Relaxed structures from a DFT study of interstitial H in amorphous InGaZnO4 of low density (5.53 g/cm³)

They can include metastable forms and reference structures, such as a clean host or a free molecule. Learned potentials proposed many of the starting structures, and made any amorphous part.

A periodic cell (Ga24HIn24O96Zn24, charge -1), relaxed in r2SCAN:
169
Lattice="13.0894 0 0 0 13.0894 0 0 0 13.0894" pbc="T T T"
In 1.151 0.256 0.093
Ga 9.465 2.528 0.133
Zn 3.663 4.206 0.137
Ga 4.06 0.865 0.213
O 7.681 2.352 0.151
O 9.75 6.96 0.231
O 8.035 9.588 0.176
O 9.742 4.373 0.285
In 9.782 10.81 0.342
O 11.657 12.025 0.336
In 13.034 10.299 0.518
O 1.821 3.665 0.697
O 4.671 2.533 0.772
Zn 11.475 7.607 0.767
O 12.979 6.176 0.855
O 4.297 10.525 0.856
O 5.375 8.035 0.965
Zn 5.817 11.739 1.092
O 1.514 8.914 1.285
Ga 6.442 2.179 1.387
O 2.955 0.07 1.482
O 10.405 1.847 1.549
O 11.265 9.477 1.501
Zn 2.603 11.03 1.459
O 0.148 1.165 1.629
Zn 7.268 8.643 1.602
O 4.22 5.274 1.85
O 6.089 0.447 2.05
In 9.287 5.713 1.964
Ga 5.577 6.497 1.99
O 9.329 12.047 1.98
Ga 1.058 2.692 2.083
O 7.42 6.675 2.087
O 0.825 11.458 2.073
In 11.261 0.015 2.207
Zn 4.729 9.347 2.437
O 6.572 10.481 2.4
O 12.72 3.712 2.701
Zn 4.168 3.493 2.826
Ga 11.047 2.893 2.93
O 6.173 3.231 2.913
In 12.848 5.773 2.91
O 10.928 6.896 2.883
Ga 8.087 11.327 3.093
Zn 1.662 8.628 3.19
O 2.435 2.402 3.324
Zn 2.715 0.435 3.403
O 9.876 4.223 3.371
O 3.125 9.909 3.369
O 1.512 6.73 3.51
O 4.867 7.43 3.556
In 11.091 9.674 3.554
O 8.977 9.825 3.645
Ga 5.896 0.234 3.831
Zn 3.305 6.139 3.759
Ga 0.397 11.386 3.824
O 11.679 11.673 3.76
O 11.339 1.372 3.957
O 0.344 9.591 4.449
O 7.453 12.489 4.374
O 4.28 12.735 4.356
O 3.782 4.362 4.586
Ga 6.623 3.229 4.681
O 1.671 12.323 4.709
Ga 10.845 6.787 4.809
O 12.384 5.848 4.987
O 7.449 7.715 4.984
O 8.269 2.515 5.119
Ga 5.677 8.112 5.085
In 3.556 10.881 5.126
O 5.88 1.578 5.206
Zn 2.345 3.155 5.28
O 10.582 8.56 5.284
Ga 8.718 8.983 5.26
O 5.394 9.891 5.388
O 9.362 6.023 5.478
In 9.549 4.023 5.621
O 6.304 4.742 5.625
Zn 1.101 6.224 5.711
Ga 11.369 1.293 5.789
O 3.006 6.57 5.856
In 7.986 0.631 5.992
O 11.259 3.119 6.15
Ga 4.487 5.309 6.114
Ga 0.802 9.526 6.318
O 2.664 1.598 6.35
O 1.231 4.272 6.446
O 9.944 0.333 6.488
In 4.519 0.788 6.604
In 7.505 6.22 6.58
O 5.394 7.028 6.608
O 2.662 9.539 6.625
O 8.22 9.956 6.683
In 1.406 12.974 6.749
O 0.408 7.821 6.813
O 12.78 0.975 6.876
Zn 6.444 10.604 6.889
O 3.44 12.091 6.943
O 0.061 11.053 7.046
O 6.462 12.631 7.114
Zn 3.617 7.86 7.184
In 12.528 4.054 7.482
O 4.046 4.433 7.62
O 8.62 4.48 7.599
O 11.467 5.86 7.889
O 8.337 7.278 8.14
Ga 12.269 7.493 8.084
Zn 2.212 4.204 8.269
Zn 8.975 9.125 8.269
O 5.263 9.602 8.29
Zn 9.675 0.227 8.425
O 8.103 1.407 8.545
O 11.049 8.858 8.499
In 3.541 10.746 8.492
In 11.582 11.035 8.465
O 5.053 1.421 8.63
H 2.333 6.449 8.746
O 9.472 11.239 8.685
Ga 6.58 0.386 8.815
O 1.427 0.129 8.94
Zn 12.8 1.125 8.935
In 9.642 5.884 8.896
O 11.914 2.815 9.073
Zn 8.075 3.322 9.083
Zn 4.847 3.453 9.065
O 2.965 7.129 9.069
O 11.3 13.043 9.356
O 1.89 10.146 9.458
O 3.005 3.109 9.684
O 6.471 4.123 9.823
O 0.049 7.411 9.758
In 3.052 1.118 9.934
Ga 5.929 8.856 9.854
Zn 0.601 5.327 10.031
O 3.825 12.225 10.014
Zn 1.683 8.414 10.057
O 7.745 9.17 10.062
O 6.747 12.19 10.086
O 5.38 7.149 10.327
O 9.578 4.281 10.375
O 12.343 10.668 10.371
In 8.546 11.099 10.532
In 1.054 11.715 10.533
Ga 11.203 3.325 10.671
O 10.151 6.935 10.699
In 11.586 8.662 10.687
Ga 6.22 5.545 10.944
Ga 3.572 6.537 10.956
Ga 5.226 11.802 11.113
O 5.272 9.969 11.196
O 0.111 0.428 11.34
O 12.387 4.554 11.329
O 10.001 9.7 11.546
In 11.187 13.061 11.53
O 1.837 5.82 11.605
O 7.73 6.164 11.742
O 2.947 8.158 11.71
O 10.52 2.003 11.758
O 4.572 5.207 11.81
In 8.566 8.146 11.838
Ga 9.538 5.529 11.937
O 2.785 1.069 12.013
O 9.283 12.338 11.959
O 12.693 8.514 12.442
O 1.488 11.33 12.553
O 5.38 12.822 12.614
Zn 4.378 9.083 12.677
Zn 0.488 4.579 12.791
In 1.349 7.42 12.983

A periodic cell (Ga24HIn24O96Zn24, charge -1), relaxed in HSE06:
169
Lattice="13.0894 0 0 0 13.0894 0 0 0 13.0894" pbc="T T T"
In 1.143 0.253 0.089
Ga 9.456 2.523 0.137
Zn 3.68 4.21 0.141
Ga 4.045 0.864 0.201
O 7.682 2.32 0.175
O 9.749 6.941 0.213
O 8.074 9.56 0.175
O 9.701 4.367 0.272
In 9.78 10.812 0.333
O 11.641 12.023 0.341
In 13.013 10.303 0.539
O 1.829 3.658 0.697
O 4.671 2.522 0.753
Zn 11.458 7.604 0.793
O 12.999 6.193 0.862
O 4.282 10.524 0.867
O 5.373 8.04 0.979
Zn 5.786 11.748 1.099
O 1.495 8.927 1.285
Ga 6.426 2.166 1.389
Zn 2.58 11.023 1.443
O 2.944 0.07 1.47
O 10.418 1.848 1.542
O 11.257 9.482 1.529
O 0.152 1.166 1.615
Zn 7.26 8.637 1.581
O 4.24 5.269 1.85
In 9.272 5.686 1.943
Ga 5.579 6.501 1.998
O 9.34 12.036 1.978
O 6.07 0.442 2.057
Ga 1.061 2.69 2.076
O 7.42 6.656 2.075
O 0.812 11.456 2.086
In 11.259 0.022 2.204
Zn 4.719 9.352 2.44
O 6.577 10.482 2.383
O 12.721 3.716 2.682
Zn 4.164 3.503 2.839
O 10.914 6.833 2.839
Ga 11.05 2.898 2.922
O 6.159 3.203 2.925
In 12.862 5.769 2.9
Ga 8.074 11.342 3.077
Zn 1.644 8.637 3.192
O 2.428 2.399 3.322
Zn 2.714 0.429 3.4
O 9.854 4.2 3.362
O 3.122 9.901 3.39
O 1.516 6.732 3.495
O 4.876 7.424 3.563
In 11.059 9.736 3.561
O 8.964 9.866 3.674
Ga 5.882 0.239 3.836
Zn 3.305 6.149 3.774
Ga 0.401 11.389 3.836
O 11.688 11.699 3.764
O 11.342 1.385 3.956
O 4.275 12.716 4.345
O 7.452 12.511 4.353
O 0.344 9.606 4.464
O 3.777 4.367 4.595
Ga 6.609 3.224 4.691
O 1.666 12.324 4.723
Ga 10.826 6.772 4.755
O 12.381 5.873 4.952
O 7.452 7.708 4.99
O 8.248 2.52 5.148
Ga 5.683 8.105 5.09
In 3.563 10.875 5.132
O 5.861 1.573 5.207
O 10.571 8.544 5.223
Zn 2.341 3.149 5.286
Ga 8.714 8.979 5.257
O 5.392 9.88 5.398
O 9.368 6.002 5.469
In 9.552 4.008 5.624
O 6.3 4.739 5.63
Zn 1.087 6.215 5.72
Ga 11.378 1.304 5.786
O 3.001 6.566 5.859
In 7.997 0.623 5.971
Ga 4.484 5.31 6.12
O 11.259 3.123 6.173
O 2.675 1.585 6.35
Ga 0.804 9.528 6.324
O 1.208 4.262 6.433
O 9.944 0.354 6.476
In 4.526 0.791 6.616
In 7.512 6.207 6.568
O 5.391 7.026 6.604
O 2.662 9.549 6.64
O 8.224 9.927 6.691
O 0.409 7.826 6.825
In 1.417 12.978 6.753
O 12.781 0.952 6.87
Zn 6.456 10.599 6.894
O 3.451 12.095 6.936
O 0.061 11.041 7.067
O 6.497 12.637 7.105
Zn 3.602 7.854 7.18
In 12.531 4.059 7.506
O 4.044 4.439 7.623
O 8.627 4.479 7.595
O 11.472 5.859 7.901
O 8.331 7.248 8.133
Ga 12.273 7.489 8.093
Zn 2.215 4.192 8.27
Zn 8.977 9.092 8.271
O 5.275 9.639 8.313
Zn 9.692 0.226 8.413
O 11.044 8.843 8.495
In 3.56 10.777 8.496
In 11.578 11.014 8.464
O 5.093 1.429 8.597
O 8.128 1.41 8.572
O 9.486 11.238 8.671
Ga 6.608 0.392 8.805
H 2.33 6.459 8.769
Zn 12.787 1.105 8.924
In 9.646 5.878 8.886
O 1.429 0.114 8.95
O 11.925 2.809 9.085
Zn 8.074 3.328 9.085
Zn 4.856 3.441 9.052
O 2.961 7.133 9.084
O 11.302 13.019 9.373
O 1.961 10.179 9.519
O 3.023 3.075 9.676
O 6.469 4.139 9.821
O 0.051 7.435 9.765
In 3.044 1.104 9.938
Ga 5.935 8.876 9.866
Zn 1.688 8.435 10.047
O 3.902 12.269 9.973
Zn 0.595 5.322 10.051
O 7.754 9.173 10.063
O 6.788 12.206 10.086
O 5.373 7.175 10.336
O 12.37 10.616 10.329
O 9.592 4.29 10.37
In 8.572 11.094 10.509
In 1.021 11.709 10.541
Ga 11.208 3.327 10.677
O 10.147 6.937 10.684
In 11.585 8.65 10.691
Ga 6.211 5.565 10.93
Ga 3.564 6.556 10.972
Ga 5.266 11.823 11.1
O 5.296 9.994 11.209
O 12.389 4.538 11.35
O 0.092 0.405 11.352
O 10.01 9.702 11.534
In 11.171 13.084 11.542
O 1.83 5.85 11.621
O 7.726 6.18 11.719
O 2.942 8.168 11.728
O 10.511 2.009 11.759
O 4.569 5.225 11.8
In 8.588 8.145 11.825
Ga 9.521 5.53 11.924
O 9.293 12.32 11.945
O 2.767 1.044 12.005
O 12.667 8.528 12.459
O 1.45 11.332 12.561
O 5.368 12.826 12.611
Zn 4.386 9.098 12.674
Zn 0.5 4.601 12.806
In 1.327 7.451 12.975

A periodic cell (Ga24HIn24O96Zn24, charge -1), relaxed in r2SCAN:
169
Lattice="13.0894 0 0 0 13.0894 0 0 0 13.0894" pbc="T T T"
In 1.12 0.245 0.004
Ga 4.022 0.865 0.093
O 7.696 2.26 0.118
Ga 9.472 2.458 0.098
Zn 3.758 4.191 0.232
O 9.791 6.896 0.228
O 9.71 4.302 0.268
O 8.057 9.465 0.307
In 9.709 10.803 0.319
O 11.584 12.012 0.274
In 12.958 10.317 0.478
O 4.713 2.466 0.669
O 1.888 3.702 0.701
Zn 11.52 7.585 0.754
O 4.303 10.481 0.816
O 0.021 6.289 0.926
Zn 5.762 11.78 1.033
Ga 6.432 2.149 1.341
O 1.409 9.024 1.31
Zn 2.555 10.954 1.323
O 2.954 0.013 1.357
O 5.646 8.117 1.407
O 0.132 1.215 1.515
O 10.419 1.839 1.542
O 11.203 9.476 1.451
In 9.383 5.641 1.948
Zn 7.552 8.574 1.903
Ga 1.14 2.665 2.041
O 4.319 5.255 1.958
O 0.785 11.553 1.99
O 9.32 12.063 1.982
In 11.277 0.014 2.144
O 6.185 0.427 2.059
Ga 5.7 6.478 2.269
O 7.558 6.544 2.279
Zn 4.845 9.53 2.519
O 6.512 10.688 2.464
O 12.807 3.717 2.67
Ga 11.153 2.87 2.887
O 6.111 3.208 2.858
Zn 4.115 3.439 2.93
In 12.95 5.772 2.948
O 11.039 6.868 2.891
Ga 8.102 11.34 3.089
O 2.544 2.316 3.171
Zn 1.667 8.669 3.187
Zn 2.742 0.4 3.294
O 3.159 9.905 3.333
O 9.996 4.2 3.358
O 8.889 9.671 3.465
In 11.105 9.663 3.491
Zn 3.267 6.052 3.578
O 1.541 6.798 3.682
Ga 0.361 11.441 3.739
O 11.627 11.684 3.7
Ga 5.918 0.17 3.812
O 11.415 1.365 3.941
O 4.868 7.173 3.856
O 0.261 9.64 4.343
O 4.285 12.727 4.346
O 7.426 12.359 4.527
Ga 6.611 3.229 4.595
O 1.635 12.365 4.645
O 3.638 4.415 4.65
Ga 10.953 6.769 4.799
O 8.275 2.537 4.992
O 7.383 7.75 5.017
O 12.461 5.768 5.065
In 3.471 10.897 5.099
O 5.903 1.568 5.169
O 10.608 8.554 5.215
Ga 8.753 8.903 5.175
Ga 5.598 8.106 5.272
O 9.405 6.073 5.41
O 5.339 9.907 5.44
In 9.518 4.065 5.504
O 6.344 4.771 5.483
Ga 11.348 1.27 5.769
Zn 1.187 6.406 5.818
In 7.959 0.768 6.012
Zn 2.607 3.44 6.029
Ga 4.563 5.389 6.036
O 11.117 3.08 6.188
O 3.062 6.62 6.221
Ga 0.661 9.647 6.25
Zn 6.739 10.978 6.183
O 2.648 1.607 6.35
O 9.906 0.333 6.458
In 4.492 0.773 6.542
In 7.554 6.205 6.545
O 2.474 9.664 6.467
O 8.34 10.043 6.51
O 0.21 7.937 6.704
In 1.345 13.023 6.685
O 5.525 6.934 6.761
O 12.794 1.156 6.86
O 12.95 11.192 6.896
O 3.4 12.124 6.925
O 1.263 4.581 7.011
O 6.428 12.709 7.057
In 12.44 4.032 7.369
O 4.125 4.198 7.376
O 8.616 4.49 7.54
Zn 3.804 7.526 7.753
O 11.477 5.838 7.945
O 8.456 7.328 8.033
Ga 12.102 7.567 7.974
Zn 8.869 9.212 8.209
In 3.312 10.632 8.337
Zn 9.551 0.205 8.4
In 11.5 11.122 8.411
O 7.986 1.386 8.495
Zn 2.538 4.771 8.537
O 10.968 8.962 8.469
O 4.69 9.11 8.508
O 4.932 1.332 8.663
O 9.358 11.272 8.709
Ga 6.478 0.323 8.82
O 1.383 0.127 8.863
In 9.609 5.881 8.902
Zn 12.809 1.18 8.967
Zn 8.078 3.314 9.031
Zn 4.837 3.392 9.025
O 1.526 10.048 9.13
O 11.23 0.07 9.239
O 12.24 3.017 9.207
O 2.829 6.625 9.311
O 2.972 3.2 9.617
O 12.972 7.485 9.636
O 6.467 4.079 9.732
In 2.967 1.153 9.836
Zn 1.688 8.264 9.845
Ga 5.773 8.725 9.949
O 7.602 9.105 10.042
O 3.552 12.036 10.023
O 6.534 12.058 10.018
O 9.585 4.219 10.303
O 5.357 6.997 10.408
O 12.172 10.85 10.394
In 1.087 11.632 10.446
In 8.366 11.047 10.53
Zn 13.021 5.865 10.577
Ga 11.201 3.284 10.693
O 10.181 6.904 10.691
In 11.515 8.799 10.651
Ga 6.207 5.418 10.968
Ga 3.512 6.325 11.106
Ga 5.002 11.655 11.097
O 0.088 0.386 11.236
O 5.214 9.845 11.319
H 1.997 8.717 11.354
In 11.169 12.928 11.409
O 9.851 9.673 11.502
O 12.088 4.613 11.633
O 1.594 5.825 11.601
O 10.517 1.919 11.708
O 4.559 4.878 11.704
O 7.763 6.07 11.701
O 2.741 1.085 11.902
Ga 9.613 5.482 11.93
In 8.508 8.078 11.874
O 9.215 12.299 11.894
O 12.594 8.509 12.402
O 1.43 11.307 12.487
O 5.308 12.778 12.513
O 3.52 7.332 12.665
Zn 0.523 4.663 12.906
In 1.448 7.587 12.917
Zn 4.612 8.85 12.906

A periodic cell (Ga24HIn24O96Zn24, charge -1), relaxed in HSE06:
169
Lattice="13.0894 0 0 0 13.0894 0 0 0 13.0894" pbc="T T T"
Ga 4.016 0.859 0.08
Ga 9.468 2.455 0.098
O 7.7 2.236 0.151
Zn 3.771 4.181 0.235
O 9.787 6.884 0.217
O 9.679 4.3 0.253
O 8.085 9.452 0.284
In 9.714 10.8 0.314
O 11.575 12.004 0.276
In 12.949 10.32 0.494
O 4.72 2.451 0.65
O 1.892 3.688 0.696
Zn 11.506 7.584 0.778
O 4.296 10.485 0.827
O 0.036 6.297 0.929
Zn 5.756 11.776 1.037
O 2.948 0.016 1.344
Ga 6.42 2.128 1.349
O 1.399 9.033 1.306
Zn 2.541 10.958 1.299
O 5.617 8.108 1.403
O 0.14 1.21 1.502
O 10.44 1.842 1.526
O 11.204 9.483 1.482
In 9.366 5.626 1.931
Zn 7.51 8.585 1.859
Ga 1.137 2.663 2.033
O 4.326 5.248 1.968
O 0.78 11.549 1.998
O 9.327 12.059 1.972
In 11.275 0.021 2.132
O 6.175 0.41 2.071
Ga 5.696 6.476 2.267
O 7.55 6.543 2.252
O 6.541 10.648 2.436
Zn 4.83 9.531 2.517
O 12.805 3.722 2.656
Ga 11.152 2.877 2.877
O 6.092 3.166 2.878
In 12.964 5.77 2.939
O 11.027 6.801 2.854
Zn 4.102 3.447 2.953
Ga 8.099 11.352 3.079
O 2.534 2.312 3.165
Zn 1.651 8.683 3.187
Zn 2.741 0.397 3.289
O 9.962 4.176 3.343
O 3.158 9.898 3.356
O 8.909 9.724 3.506
In 11.09 9.725 3.508
Zn 3.279 6.064 3.606
O 1.547 6.801 3.668
Ga 0.369 11.452 3.744
O 11.641 11.719 3.7
Ga 5.906 0.177 3.824
O 11.408 1.377 3.93
O 4.888 7.17 3.86
O 4.281 12.714 4.342
O 0.251 9.661 4.354
O 7.419 12.365 4.513
Ga 6.6 3.221 4.609
O 3.634 4.417 4.668
O 1.634 12.369 4.66
Ga 10.94 6.755 4.753
O 8.258 2.539 5.021
O 12.468 5.797 5.037
O 7.402 7.744 5.024
In 3.477 10.89 5.108
O 5.895 1.559 5.183
O 10.608 8.536 5.17
Ga 8.761 8.907 5.175
Ga 5.619 8.098 5.274
O 9.42 6.045 5.412
O 5.344 9.896 5.441
In 9.527 4.046 5.498
O 6.341 4.762 5.494
Ga 11.359 1.28 5.754
Zn 1.187 6.421 5.82
In 7.963 0.754 5.996
Ga 4.565 5.389 6.046
Zn 2.605 3.441 6.056
O 11.15 3.097 6.164
O 3.07 6.622 6.226
Zn 6.741 10.966 6.196
Ga 0.656 9.657 6.255
O 9.905 0.365 6.448
O 2.663 1.602 6.366
In 7.568 6.191 6.535
O 2.463 9.694 6.478
O 8.335 10.018 6.525
In 4.497 0.767 6.555
O 0.216 7.95 6.724
In 1.359 13.026 6.69
O 12.795 1.129 6.846
O 5.54 6.927 6.756
O 12.941 11.183 6.925
O 3.413 12.124 6.925
O 1.248 4.577 7.031
O 6.454 12.71 7.055
In 12.43 4.042 7.388
O 4.122 4.209 7.388
O 8.631 4.485 7.537
Zn 3.827 7.515 7.768
O 11.484 5.841 7.961
O 8.451 7.296 8.034
Ga 12.1 7.572 7.981
Zn 8.866 9.182 8.216
In 3.322 10.645 8.343
Zn 9.565 0.211 8.388
In 11.491 11.112 8.42
O 7.997 1.388 8.509
Zn 2.541 4.764 8.548
O 10.96 8.954 8.474
O 4.694 9.124 8.511
O 4.949 1.325 8.652
O 9.367 11.279 8.7
Ga 6.498 0.328 8.816
O 1.387 0.126 8.869
Zn 12.796 1.167 8.943
In 9.616 5.873 8.898
Zn 8.073 3.319 9.031
Zn 4.842 3.378 9.022
O 12.214 3.005 9.195
O 1.569 10.064 9.17
O 11.23 0.056 9.253
O 2.831 6.63 9.321
O 2.98 3.176 9.613
O 12.957 7.495 9.646
O 6.463 4.088 9.737
In 2.971 1.141 9.833
Zn 1.679 8.264 9.848
Ga 5.777 8.738 9.95
O 7.607 9.114 10.037
O 3.595 12.059 10.001
O 6.566 12.074 10.022
O 9.589 4.226 10.302
O 5.354 7.014 10.404
O 12.18 10.83 10.376
In 8.388 11.046 10.514
In 1.065 11.632 10.452
Zn 13.008 5.879 10.596
Ga 11.199 3.285 10.695
O 10.176 6.898 10.683
In 11.52 8.802 10.659
Ga 6.197 5.435 10.957
Ga 3.504 6.341 11.115
Ga 5.029 11.67 11.081
O 0.077 0.367 11.246
O 5.225 9.862 11.313
H 1.945 8.727 11.375
In 11.164 12.941 11.418
O 9.856 9.673 11.489
O 12.105 4.592 11.628
O 1.587 5.844 11.603
O 10.508 1.921 11.704
O 4.558 4.905 11.71
O 7.753 6.088 11.689
O 2.737 1.071 11.89
Ga 9.587 5.482 11.921
In 8.531 8.076 11.856
O 9.23 12.279 11.885
O 12.569 8.522 12.421
O 1.408 11.314 12.489
O 5.303 12.774 12.512
O 3.496 7.362 12.651
Zn 0.539 4.673 12.907
In 1.431 7.603 12.917
Zn 4.604 8.866 12.897
In 1.122 0.25 13.083

A periodic cell (Ga24HIn24O96Zn24, charge -1), relaxed in r2SCAN:
169
Lattice="13.0894 0 0 0 13.0894 0 0 0 13.0894" pbc="T T T"
In 1.112 0.286 0.061
Ga 4.005 0.902 0.136
O 7.661 2.287 0.118
Ga 9.443 2.494 0.111
Zn 3.621 4.225 0.153
O 8.002 9.545 0.188
O 9.697 4.338 0.308
O 9.766 6.938 0.254
In 9.731 10.794 0.344
O 11.6 12.014 0.337
In 12.988 10.32 0.536
O 1.808 3.631 0.732
O 4.654 2.522 0.779
Zn 11.479 7.606 0.803
O 4.271 10.517 0.859
O 13.005 6.231 0.956
O 5.36 8.042 1.044
Zn 5.77 11.746 1.056
O 1.482 8.958 1.326
O 2.927 0.077 1.416
Ga 6.429 2.15 1.367
Zn 2.555 11.003 1.404
O 10.374 1.837 1.55
O 11.228 9.48 1.506
O 0.107 1.151 1.627
Zn 7.266 8.625 1.643
O 4.207 5.284 1.843
In 9.283 5.71 1.974
O 9.283 12.041 1.997
O 6.144 0.414 2.066
Ga 1.034 2.655 2.09
Ga 5.562 6.5 2.062
O 7.412 6.662 2.135
O 0.804 11.487 2.086
In 11.227 0.009 2.202
O 6.532 10.493 2.396
Zn 4.719 9.375 2.465
O 12.719 3.709 2.708
Zn 4.173 3.508 2.792
Ga 11.033 2.893 2.911
O 6.177 3.25 2.866
O 10.947 6.892 2.927
In 12.858 5.769 2.986
Ga 8.065 11.274 3.091
Zn 1.642 8.639 3.223
Zn 2.693 0.352 3.33
O 2.441 2.341 3.292
O 9.892 4.235 3.38
O 3.111 9.906 3.386
O 1.505 6.749 3.632
O 4.847 7.392 3.647
O 8.947 9.737 3.591
In 11.085 9.658 3.56
Ga 5.873 0.174 3.825
Ga 0.357 11.402 3.831
O 11.636 11.675 3.755
Zn 3.297 6.158 3.853
O 11.325 1.387 3.956
O 0.285 9.598 4.432
O 4.246 12.714 4.358
O 7.372 12.328 4.48
Ga 6.603 3.223 4.63
O 3.769 4.354 4.576
O 1.628 12.358 4.711
Ga 10.866 6.772 4.843
O 8.271 2.531 5.037
O 7.395 7.699 5.035
O 5.875 1.558 5.149
Zn 2.276 3.101 5.106
O 12.38 5.798 5.066
Ga 5.617 8.071 5.208
Ga 8.73 8.899 5.229
In 3.503 10.854 5.159
O 10.591 8.544 5.293
O 5.37 9.879 5.402
O 9.349 6.032 5.469
In 9.537 4.033 5.611
O 6.294 4.67 5.66
Ga 11.363 1.299 5.785
Zn 1.139 6.209 5.781
In 8.004 0.7 5.942
O 3.038 6.537 6.029
O 11.186 3.097 6.239
Ga 4.47 5.237 6.155
O 1.218 4.152 6.306
Ga 0.749 9.524 6.314
Zn 6.697 10.922 6.289
O 9.937 0.305 6.442
O 2.642 1.704 6.466
In 4.508 0.811 6.588
In 7.503 6.186 6.605
O 2.574 9.585 6.605
O 8.298 9.997 6.586
O 5.434 6.905 6.688
O 12.8 1.038 6.847
O 0.355 7.815 6.812
In 1.365 12.938 6.764
O 3.436 12.13 6.938
O 13.059 11.057 7.005
O 6.508 12.701 7.061
In 12.566 4.085 7.426
O 4.081 4.188 7.603
O 8.616 4.484 7.611
Zn 3.693 7.667 7.565
Zn 2.374 3.312 7.904
O 11.505 5.844 7.957
O 8.41 7.309 8.09
Ga 12.244 7.514 8.111
Zn 8.915 9.179 8.252
Zn 9.638 0.167 8.379
O 4.824 9.202 8.4
O 5.178 1.486 8.528
O 11.044 8.886 8.529
In 3.438 10.728 8.468
In 11.564 11.044 8.486
O 8.149 1.415 8.551
H 1.801 5.528 8.687
O 9.426 11.217 8.717
Ga 6.627 0.39 8.794
O 1.307 0.018 8.911
Zn 12.774 1.143 8.921
Zn 5.194 3.412 8.858
O 1.167 4.78 8.853
In 9.649 5.896 8.907
O 12.086 2.916 9.141
Zn 8.208 3.302 9.149
O 2.861 6.857 9.193
O 11.265 13.073 9.304
O 1.775 10.09 9.446
In 2.857 1.325 9.84
O 13.076 7.454 9.807
O 6.58 4.11 9.879
Zn 1.786 8.302 9.908
Ga 5.81 8.816 9.896
O 7.646 9.147 10.046
O 6.67 12.182 10.048
O 3.705 12.279 9.962
O 9.611 4.258 10.361
Zn 0.316 5.572 10.409
O 5.401 7.103 10.45
O 12.241 10.772 10.454
In 8.44 11.065 10.547
In 1.055 11.697 10.539
Ga 11.222 3.289 10.701
O 10.144 6.925 10.717
In 11.564 8.722 10.718
Ga 3.523 6.47 10.914
Ga 6.208 5.505 11.02
Ga 5.105 11.841 11.055
O 5.241 10.012 11.213
O 0.07 0.43 11.328
O 9.924 9.675 11.543
In 11.161 12.977 11.479
O 12.189 4.593 11.569
O 10.495 1.952 11.735
O 4.501 5.073 11.729
O 1.771 5.784 11.784
O 7.747 6.108 11.788
O 2.974 8.101 11.756
In 8.52 8.105 11.832
O 9.237 12.307 11.944
O 2.716 1.156 11.96
Ga 9.591 5.509 11.96
O 12.672 8.522 12.47
O 1.455 11.341 12.569
O 5.314 12.835 12.58
Zn 4.388 9.059 12.69
Zn 0.433 4.608 12.947
In 1.367 7.474 13.015
